Relaxed structures from a DFT study of the etch step CHF3(g) → CHF2 (on 1 Pd) + F (on 3 Pd) (CHF3 breaking its C-F bond) on bare Pd(111)

They can include metastable forms and reference structures, such as a clean host or a free molecule. Learned potentials proposed many of the starting structures, and made any amorphous part.

A slab (CF3HPd64, net moment 25 μB), relaxed in r2SCAN+rVV10 with the first 32 atoms held:
69
Lattice="11.0037 0 0 -5.5019 9.5295 0 0 0 25" pbc="T T F"
Pd 0 1.589 6
Pd 2.751 1.589 6
Pd 5.503 1.589 6
Pd 8.254 1.589 6
Pd -1.375 3.971 6
Pd 1.375 3.971 6
Pd 4.127 3.971 6
Pd 6.878 3.971 6
Pd -2.751 6.354 6
Pd 0 6.354 6
Pd 2.751 6.354 6
Pd 5.503 6.354 6
Pd -4.127 8.736 6
Pd -1.376 8.736 6
Pd 1.375 8.736 6
Pd 4.127 8.736 6
Pd 1.375 0.794 8.246
Pd 4.127 0.794 8.246
Pd 6.878 0.794 8.246
Pd 9.629 0.794 8.246
Pd 0 3.177 8.246
Pd 2.751 3.177 8.246
Pd 5.503 3.177 8.246
Pd 8.254 3.177 8.246
Pd -1.375 5.559 8.246
Pd 1.375 5.559 8.246
Pd 4.127 5.559 8.246
Pd 6.878 5.559 8.246
Pd -2.751 7.942 8.246
Pd 0 7.942 8.246
Pd 2.751 7.942 8.246
Pd 5.503 7.942 8.246
Pd -1.372 2.38 10.474
Pd 1.379 2.38 10.475
Pd 4.13 2.38 10.475
Pd 6.881 2.38 10.475
Pd -2.747 4.763 10.475
Pd 0.004 4.763 10.475
Pd 2.754 4.761 10.473
Pd 5.505 4.762 10.475
Pd -4.123 7.145 10.475
Pd -1.372 7.145 10.475
Pd 1.378 7.146 10.474
Pd 4.131 7.146 10.473
Pd -5.498 9.528 10.475
Pd -2.748 9.527 10.475
Pd 0.004 9.527 10.475
Pd 2.754 9.527 10.475
Pd 0.006 1.584 12.73
Pd 2.756 1.585 12.729
Pd 5.507 1.587 12.729
Pd 8.26 1.586 12.729
Pd -1.371 3.965 12.729
Pd 1.382 3.966 12.73
Pd 4.132 3.966 12.73
Pd 6.882 3.967 12.73
Pd -2.748 6.349 12.729
Pd 0.003 6.346 12.729
Pd 2.761 6.345 12.721
Pd 5.507 6.348 12.731
Pd -4.122 8.731 12.73
Pd -1.372 8.733 12.727
Pd 1.383 8.735 12.728
Pd 4.134 8.73 12.73
H 2.279 6.624 15.269
F 0.311 6.513 15.658
F 1.405 8.392 15.653
C 1.507 7.075 15.905
F 1.784 6.917 17.199

A slab (CF3HPd64, net moment 25 μB), relaxed in r2SCAN+rVV10 with the first 32 atoms held:
69
Lattice="11.0037 0 0 -5.5019 9.5295 0 0 0 25" pbc="T T F"
Pd 0 1.589 6
Pd 2.751 1.589 6
Pd 5.503 1.589 6
Pd 8.254 1.589 6
Pd -1.375 3.971 6
Pd 1.375 3.971 6
Pd 4.127 3.971 6
Pd 6.878 3.971 6
Pd -2.751 6.354 6
Pd 0 6.354 6
Pd 2.751 6.354 6
Pd 5.503 6.354 6
Pd -4.127 8.736 6
Pd -1.376 8.736 6
Pd 1.375 8.736 6
Pd 4.127 8.736 6
Pd 1.375 0.794 8.246
Pd 4.127 0.794 8.246
Pd 6.878 0.794 8.246
Pd 9.629 0.794 8.246
Pd 0 3.177 8.246
Pd 2.751 3.177 8.246
Pd 5.503 3.177 8.246
Pd 8.254 3.177 8.246
Pd -1.375 5.559 8.246
Pd 1.375 5.559 8.246
Pd 4.127 5.559 8.246
Pd 6.878 5.559 8.246
Pd -2.751 7.942 8.246
Pd 0 7.942 8.246
Pd 2.751 7.942 8.246
Pd 5.503 7.942 8.246
Pd 8.256 0 10.476
Pd -1.372 2.381 10.475
Pd 1.379 2.381 10.475
Pd 4.129 2.379 10.472
Pd 6.881 2.381 10.475
Pd -2.748 4.764 10.476
Pd 0.003 4.764 10.475
Pd 2.752 4.764 10.473
Pd 5.505 4.763 10.472
Pd -4.124 7.146 10.474
Pd -1.373 7.146 10.476
Pd 1.379 7.146 10.476
Pd 4.127 7.145 10.475
Pd -5.499 9.527 10.475
Pd -2.748 9.527 10.476
Pd 0.003 9.528 10.474
Pd 0.004 1.585 12.729
Pd 2.756 1.585 12.731
Pd 5.507 1.586 12.729
Pd 8.257 1.588 12.729
Pd -1.371 3.969 12.729
Pd 1.379 3.965 12.73
Pd 4.132 3.963 12.72
Pd 6.881 3.969 12.731
Pd 0.003 6.349 12.729
Pd 2.753 6.35 12.732
Pd 5.507 6.35 12.727
Pd -2.748 6.351 12.73
Pd -4.123 8.732 12.73
Pd -1.371 8.734 12.729
Pd 1.379 8.734 12.728
Pd 4.131 8.733 12.729
H 4.195 4.555 15.08
F 2.95 6.051 15.582
C 3.749 5.035 15.965
F 3.01 4.166 16.656
F 4.694 5.531 16.765
